Relaxed crystal structures

Sr3PCl3 (Pm-3m), relaxed in r2SCAN+rVV10:
{"group": "Pm-3m", "cell": {"a": 5.993}, "sites": [["Sr", "3c", 0, 0.5, 0.5], ["P", "1b", 0.5, 0.5, 0.5], ["Cl", "3d", 0.5, 0, 0]]}

Al3O3N (Pm-3m), relaxed in r2SCAN+rVV10:
{"group": "Pm-3m", "cell": {"a": 3.881}, "sites": [["Al", "3c", 0, 0.5, 0.5], ["N", "1b", 0.5, 0.5, 0.5], ["O", "3d", 0.5, 0, 0]]}

Mg3NF3 (Pm-3m), relaxed in r2SCAN+rVV10:
{"group": "Pm-3m", "cell": {"a": 4.194}, "sites": [["Mg", "3c", 0, 0.5, 0.5], ["N", "1b", 0.5, 0.5, 0.5], ["F", "3d", 0.5, 0, 0]]}

Li3GaO3 (Pm-3m), relaxed in r2SCAN+rVV10:
{"group": "Pm-3m", "cell": {"a": 3.98}, "sites": [["O", "3c", 0, 0.5, 0.5], ["Ga", "1b", 0.5, 0.5, 0.5], ["Li", "3d", 0.5, 0, 0]]}

Li3ScO3 (Pm-3m), relaxed in r2SCAN+rVV10:
{"group": "Pm-3m", "cell": {"a": 4.161}, "sites": [["O", "3c", 0, 0.5, 0.5], ["Sc", "1b", 0.5, 0.5, 0.5], ["Li", "3d", 0.5, 0, 0]]}

Sr3AsF3 (Pm-3m), relaxed in r2SCAN+rVV10:
{"group": "Pm-3m", "cell": {"a": 5.688}, "sites": [["Sr", "3c", 0, 0.5, 0.5], ["As", "1b", 0.5, 0.5, 0.5], ["F", "3d", 0.5, 0, 0]]}

Na3LaS3 (Pm-3m), relaxed in r2SCAN+rVV10:
{"group": "Pm-3m", "cell": {"a": 5.732}, "sites": [["S", "3c", 0, 0.5, 0.5], ["La", "1b", 0.5, 0.5, 0.5], ["Na", "3d", 0.5, 0, 0]]}
